Relaxed crystal structures

Tl5Si2 (I4/mmm), relaxed in r2SCAN:
{"group": "I4/mmm", "cell": {"a": 3.337, "c": 35.536}, "sites": [["Tl", "2a", 0, 0, 0], ["Tl", "4e", 0, 0, 0.3366], ["Tl", "4e", 0, 0, 0.4248], ["Si", "4e", 0, 0, 0.2582]]}

Tl5Si2 (Imma), relaxed in r2SCAN:
{"group": "Imma", "cell": {"a": 3.843, "b": 179.06, "c": 5.555}, "sites": [["Si", "8h", 0, 0.0053, 0.1254], ["Si", "8h", 0, 0.016, 0.8745], ["Si", "8h", 0, 0.0267, 0.126], ["Si", "8h", 0, 0.0373, 0.8716], ["Si", "8h", 0, 0.0477, 0.1302], ["Tl", "8h", 0, 0.0622, 0.9859], ["Tl", "8h", 0, 0.077, 0.4986], ["Tl", "8h", 0, 0.0933, -0.0006], ["Tl", "8h", 0, 0.109, 0.4999], ["Tl", "8h", 0, 0.1246, 0.0002], ["Tl", "8h", 0, 0.1403, 0.5002], ["Tl", "8h", 0, 0.156, 0.0001], ["Tl", "8h", 0, 0.1716, 0.4999], ["Tl", "8h", 0, 0.1873, -0.0001], ["Tl", "8h", 0, 0.203, 0.4999], ["Tl", "8h", 0, 0.2187, 0], ["Tl", "8h", 0, 0.2343, 0.5], ["Tl", "4e", 0, 0.25, 0.0001]]}

Tl5Si2 (P-3m1), relaxed in r2SCAN:
{"group": "P-3m1", "cell": {"a": 3.78, "c": 173.837}, "sites": [["Si", "2d", "1/3", "2/3", 0.0023], ["Si", "2d", "1/3", "2/3", 0.0159], ["Si", "2c", 0, 0, 0.0206], ["Si", "2c", 0, 0, 0.0341], ["Si", "2d", "2/3", "1/3", 0.0388], ["Si", "2d", "2/3", "1/3", 0.0523], ["Si", "2d", "1/3", "2/3", 0.057], ["Si", "2d", "1/3", "2/3", 0.0706], ["Si", "2c", 0, 0, 0.0752], ["Si", "2c", 0, 0, 0.0888], ["Si", "2d", "2/3", "1/3", 0.0938], ["Tl", "2c", 0, 0, 0.1072], ["Tl", "2d", "2/3", "1/3", 0.1235], ["Tl", "2d", "1/3", "2/3", 0.138], ["Tl", "2c", 0, 0, 0.1526], ["Tl", "2d", "2/3", "1/3", 0.1671], ["Tl", "2d", "1/3", "2/3", 0.1816], ["Tl", "2c", 0, 0, 0.1961], ["Tl", "2d", "2/3", "1/3", 0.2105], ["Tl", "2d", "1/3", "2/3", 0.225], ["Tl", "2c", 0, 0, 0.2395], ["Tl", "2d", "2/3", "1/3", 0.2539], ["Tl", "2d", "1/3", "2/3", 0.2683], ["Tl", "2c", 0, 0, 0.2828], ["Tl", "2d", "2/3", "1/3", 0.2973], ["Tl", "2d", "1/3", "2/3", 0.3118], ["Tl", "2c", 0, 0, 0.3263], ["Tl", "2d", "2/3", "1/3", 0.3408], ["Tl", "2d", "1/3", "2/3", 0.3552], ["Tl", "2c", 0, 0, 0.3697], ["Tl", "2d", "2/3", "1/3", 0.3842], ["Tl", "2d", "1/3", "2/3", 0.3987], ["Tl", "2c", 0, 0, 0.4131], ["Tl", "2d", "2/3", "1/3", 0.4276], ["Tl", "2d", "1/3", "2/3", 0.4421], ["Tl", "2c", 0, 0, 0.4566], ["Tl", "2d", "2/3", "1/3", 0.471], ["Tl", "2d", "1/3", "2/3", 0.4855], ["Tl", "1b", 0, 0, 0.5]]}

Tl5Si2 (Pmm2), relaxed in r2SCAN:
{"group": "Pmm2", "cell": {"a": 3.86, "b": 3.852, "c": 140.82}, "sites": [["Si", "1a", 0, 0, 0], ["Si", "1b", 0, 0.5, 0.01], ["Si", "1d", 0.5, 0.5, 0.0198], ["Si", "1c", 0.5, 0, 0.0295], ["Si", "1a", 0, 0, 0.0391], ["Si", "1b", 0, 0.5, 0.0488], ["Si", "1d", 0.5, 0.5, 0.0584], ["Si", "1c", 0.5, 0, 0.0681], ["Si", "1a", 0, 0, 0.0777], ["Si", "1b", 0, 0.5, 0.0874], ["Si", "1d", 0.5, 0.5, 0.097], ["Si", "1c", 0.5, 0, 0.1067], ["Si", "1a", 0, 0, 0.1164], ["Si", "1b", 0, 0.5, 0.126], ["Si", "1d", 0.5, 0.5, 0.1357], ["Si", "1c", 0.5, 0, 0.1453], ["Si", "1a", 0, 0, 0.155], ["Si", "1b", 0, 0.5, 0.1646], ["Si", "1d", 0.5, 0.5, 0.1743], ["Si", "1c", 0.5, 0, 0.1839], ["Si", "1a", 0, 0, 0.1937], ["Si", "1b", 0, 0.5, 0.2032], ["Tl", "1d", 0.5, 0.5, 0.2173], ["Tl", "1a", 0, 0, 0.2311], ["Tl", "1d", 0.5, 0.5, 0.2462], ["Tl", "1a", 0, 0, 0.2606], ["Tl", "1d", 0.5, 0.5, 0.2746], ["Tl", "1a", 0, 0, 0.2887], ["Tl", "1d", 0.5, 0.5, 0.3031], ["Tl", "1a", 0, 0, 0.3174], ["Tl", "1d", 0.5, 0.5, 0.3317], ["Tl", "1a", 0, 0, 0.3459], ["Tl", "1d", 0.5, 0.5, 0.3603], ["Tl", "1a", 0, 0, 0.3745], ["Tl", "1d", 0.5, 0.5, 0.3888], ["Tl", "1a", 0, 0, 0.403], ["Tl", "1d", 0.5, 0.5, 0.4173], ["Tl", "1a", 0, 0, 0.4316], ["Tl", "1d", 0.5, 0.5, 0.4459], ["Tl", "1a", 0, 0, 0.4601], ["Tl", "1d", 0.5, 0.5, 0.4744], ["Tl", "1a", 0, 0, 0.4887], ["Tl", "1d", 0.5, 0.5, 0.5029], ["Tl", "1a", 0, 0, 0.5172], ["Tl", "1d", 0.5, 0.5, 0.5315], ["Tl", "1a", 0, 0, 0.5457], ["Tl", "1d", 0.5, 0.5, 0.56], ["Tl", "1a", 0, 0, 0.5743], ["Tl", "1d", 0.5, 0.5, 0.5885], ["Tl", "1a", 0, 0, 0.6028], ["Tl", "1d", 0.5, 0.5, 0.6171], ["Tl", "1a", 0, 0, 0.6313], ["Tl", "1d", 0.5, 0.5, 0.6456], ["Tl", "1a", 0, 0, 0.6599], ["Tl", "1d", 0.5, 0.5, 0.6741], ["Tl", "1a", 0, 0, 0.6884], ["Tl", "1d", 0.5, 0.5, 0.7027], ["Tl", "1a", 0, 0, 0.717], ["Tl", "1d", 0.5, 0.5, 0.7312], ["Tl", "1a", 0, 0, 0.7454], ["Tl", "1d", 0.5, 0.5, 0.7597], ["Tl", "1a", 0, 0, 0.774], ["Tl", "1d", 0.5, 0.5, 0.7883], ["Tl", "1a", 0, 0, 0.8026], ["Tl", "1d", 0.5, 0.5, 0.8168], ["Tl", "1a", 0, 0, 0.8311], ["Tl", "1d", 0.5, 0.5, 0.8453], ["Tl", "1a", 0, 0, 0.8596], ["Tl", "1d", 0.5, 0.5, 0.8739], ["Tl", "1a", 0, 0, 0.8882], ["Tl", "1d", 0.5, 0.5, 0.9024], ["Tl", "1a", 0, 0, 0.9168], ["Tl", "1d", 0.5, 0.5, 0.9311], ["Tl", "1a", 0, 0, 0.9452], ["Tl", "1d", 0.5, 0.5, 0.9592], ["Tl", "1a", 0, 0, 0.974], ["Tl", "1d", 0.5, 0.5, 0.9892]]}

Tl5Si2 (Cmmm), relaxed in r2SCAN:
{"group": "Cmmm", "cell": {"a": 3.857, "b": 231.377, "c": 3.854}, "sites": [["Tl", "2a", 0, 0, 0], ["Tl", "4j", 0.5, 0.0087, 0.5], ["Tl", "4i", 0, 0.0174, 0], ["Tl", "4j", 0.5, 0.0262, 0.5], ["Tl", "4i", 0, 0.0349, 0], ["Tl", "4j", 0.5, 0.0436, 0.5], ["Tl", "4i", 0, 0.0523, 0], ["Tl", "4j", 0.5, 0.061, 0.5], ["Tl", "4i", 0, 0.0698, 0], ["Tl", "4j", 0.5, 0.0785, 0.5], ["Tl", "4i", 0, 0.0872, 0], ["Tl", "4j", 0.5, 0.0959, 0.5], ["Tl", "4i", 0, 0.1046, 0], ["Tl", "4j", 0.5, 0.1134, 0.5], ["Tl", "4i", 0, 0.1221, 0], ["Tl", "4j", 0.5, 0.1308, 0.5], ["Tl", "4i", 0, 0.1395, 0], ["Tl", "4j", 0.5, 0.1483, 0.5], ["Tl", "4i", 0, 0.1569, 0], ["Tl", "4j", 0.5, 0.1654, 0.5], ["Tl", "4i", 0, 0.1742, 0], ["Tl", "4j", 0.5, 0.1833, 0.5], ["Tl", "4i", 0, 0.1916, 0], ["Si", "4j", 0, 0.2001, 0.5], ["Si", "4j", 0.5, 0.2059, 0.5], ["Si", "4i", 0.5, 0.2118, 0], ["Si", "4i", 0, 0.2177, 0], ["Si", "4j", 0, 0.2236, 0.5], ["Si", "4j", 0.5, 0.2294, 0.5], ["Si", "4i", 0.5, 0.2353, 0], ["Si", "4i", 0, 0.2412, 0], ["Si", "4j", 0, 0.2471, 0.5]]}

Tl5Si2 (P2/m), no spin, relaxed in r2SCAN:
{"group": "P2/m", "cell": {"a": 3.844, "b": 3.873, "c": 38.822, "beta": 87.54}, "sites": [["Si", "2m", 0.7423, 0, 0.0176], ["Si", "2n", 0.7273, 0.5, 0.0529], ["Si", "2n", 0.2124, 0.5, 0.0874], ["Tl", "2m", 0.1769, 0, 0.1382], ["Tl", "2n", 0.6559, 0.5, 0.1882], ["Tl", "2m", 0.1268, 0, 0.2429], ["Tl", "2n", 0.6013, 0.5, 0.2944], ["Tl", "2m", 0.0749, 0, 0.3455], ["Tl", "2n", 0.5507, 0.5, 0.3965], ["Tl", "2m", 0.0253, 0, 0.4485], ["Tl", "1h", 0.5, 0.5, 0.5]]}

Tl5Si2 (P-3m1), relaxed in r2SCAN:
{"group": "P-3m1", "cell": {"a": 3.75, "c": 178.687}, "sites": [["Si", "2d", "1/3", "2/3", 0.0023], ["Si", "2d", "1/3", "2/3", 0.0155], ["Si", "2c", 0, 0, 0.0201], ["Si", "2c", 0, 0, 0.0333], ["Si", "2d", "2/3", "1/3", 0.0379], ["Si", "2d", "2/3", "1/3", 0.0511], ["Si", "2d", "1/3", "2/3", 0.0557], ["Si", "2d", "1/3", "2/3", 0.0689], ["Si", "2c", 0, 0, 0.0735], ["Si", "2c", 0, 0, 0.0867], ["Si", "2d", "2/3", "1/3", 0.0912], ["Tl", "2d", "2/3", "1/3", 0.1063], ["Tl", "2c", 0, 0, 0.12], ["Tl", "2d", "2/3", "1/3", 0.1351], ["Tl", "2c", 0, 0, 0.1499], ["Tl", "2d", "2/3", "1/3", 0.1643], ["Tl", "2c", 0, 0, 0.179], ["Tl", "2d", "2/3", "1/3", 0.1936], ["Tl", "2c", 0, 0, 0.2082], ["Tl", "2d", "2/3", "1/3", 0.2228], ["Tl", "2c", 0, 0, 0.2374], ["Tl", "2d", "2/3", "1/3", 0.252], ["Tl", "2c", 0, 0, 0.2666], ["Tl", "2d", "2/3", "1/3", 0.2812], ["Tl", "2c", 0, 0, 0.2958], ["Tl", "2d", "2/3", "1/3", 0.3104], ["Tl", "2c", 0, 0, 0.325], ["Tl", "2d", "2/3", "1/3", 0.3396], ["Tl", "2c", 0, 0, 0.3542], ["Tl", "2d", "2/3", "1/3", 0.3688], ["Tl", "2c", 0, 0, 0.3834], ["Tl", "2d", "2/3", "1/3", 0.3981], ["Tl", "2c", 0, 0, 0.4127], ["Tl", "2d", "2/3", "1/3", 0.4272], ["Tl", "2c", 0, 0, 0.4418], ["Tl", "2d", "2/3", "1/3", 0.4565], ["Tl", "2c", 0, 0, 0.471], ["Tl", "2d", "2/3", "1/3", 0.4853], ["Tl", "1b", 0, 0, 0.5]]}

Tl5Si2 (P-3m1), no spin, relaxed in r2SCAN:
{"group": "P-3m1", "cell": {"a": 3.789, "c": 173.295}, "sites": [["Si", "2d", "1/3", "2/3", 0.0023], ["Si", "2d", "1/3", "2/3", 0.0159], ["Si", "2c", 0, 0, 0.0206], ["Si", "2c", 0, 0, 0.0342], ["Si", "2d", "2/3", "1/3", 0.0389], ["Si", "2d", "2/3", "1/3", 0.0525], ["Si", "2d", "1/3", "2/3", 0.0571], ["Si", "2d", "1/3", "2/3", 0.0707], ["Si", "2c", 0, 0, 0.0754], ["Si", "2c", 0, 0, 0.089], ["Si", "2d", "2/3", "1/3", 0.0936], ["Tl", "2d", "2/3", "1/3", 0.1091], ["Tl", "2c", 0, 0, 0.123], ["Tl", "2d", "2/3", "1/3", 0.1381], ["Tl", "2c", 0, 0, 0.1529], ["Tl", "2d", "1/3", "2/3", 0.1674], ["Tl", "2d", "2/3", "1/3", 0.1819], ["Tl", "2c", 0, 0, 0.1964], ["Tl", "2d", "1/3", "2/3", 0.2109], ["Tl", "2d", "2/3", "1/3", 0.2253], ["Tl", "2c", 0, 0, 0.2398], ["Tl", "2d", "1/3", "2/3", 0.2543], ["Tl", "2d", "2/3", "1/3", 0.2688], ["Tl", "2c", 0, 0, 0.2832], ["Tl", "2d", "1/3", "2/3", 0.2977], ["Tl", "2d", "2/3", "1/3", 0.3122], ["Tl", "2c", 0, 0, 0.3266], ["Tl", "2d", "1/3", "2/3", 0.3411], ["Tl", "2d", "2/3", "1/3", 0.3555], ["Tl", "2c", 0, 0, 0.37], ["Tl", "2d", "1/3", "2/3", 0.3844], ["Tl", "2d", "2/3", "1/3", 0.3989], ["Tl", "2c", 0, 0, 0.4133], ["Tl", "2d", "1/3", "2/3", 0.4278], ["Tl", "2d", "2/3", "1/3", 0.4422], ["Tl", "2c", 0, 0, 0.4567], ["Tl", "2d", "1/3", "2/3", 0.4711], ["Tl", "2d", "2/3", "1/3", 0.4856], ["Tl", "1b", 0, 0, 0.5]]}

Tl5Si2 (R-3m), relaxed in r2SCAN:
{"group": "R-3m", "cell": {"a": 5.005, "c": 26.929}, "sites": [["Si", "6c", 0, 0, 0.045], ["Tl", "6c", 0, 0, 0.2277], ["Tl", "6c", 0, 0, 0.3688], ["Tl", "3b", 0, 0, 0.5]]}

Tl5Si2 (P21/c), relaxed in r2SCAN:
{"group": "P2_1/c", "cell": {"a": 71.373, "b": 5.583, "c": 3.842, "beta": 91.5}, "sites": [["Tl", "4e", 0.0195, 0.0001, 0.2602], ["Tl", "4e", 0.0587, -0.0001, 0.7807], ["Tl", "4e", 0.0977, 0.0001, 0.3006], ["Tl", "4e", 0.1368, 0.0002, 0.8208], ["Tl", "4e", 0.176, -0.0003, 0.3406], ["Tl", "4e", 0.2151, 0.0002, 0.8603], ["Tl", "4e", 0.2541, 0, 0.3797], ["Tl", "4e", 0.2933, -0.0007, 0.8987], ["Tl", "4e", 0.334, 0.0016, 0.419], ["Tl", "4e", 0.371, 0.5147, 0.4364], ["Si", "4e", 0.4074, 0.1305, 0.9553], ["Si", "4e", 0.4333, 0.6286, 0.4678], ["Si", "4e", 0.4599, 0.1261, 0.9806], ["Si", "4e", 0.4866, 0.6256, 0.4935]]}
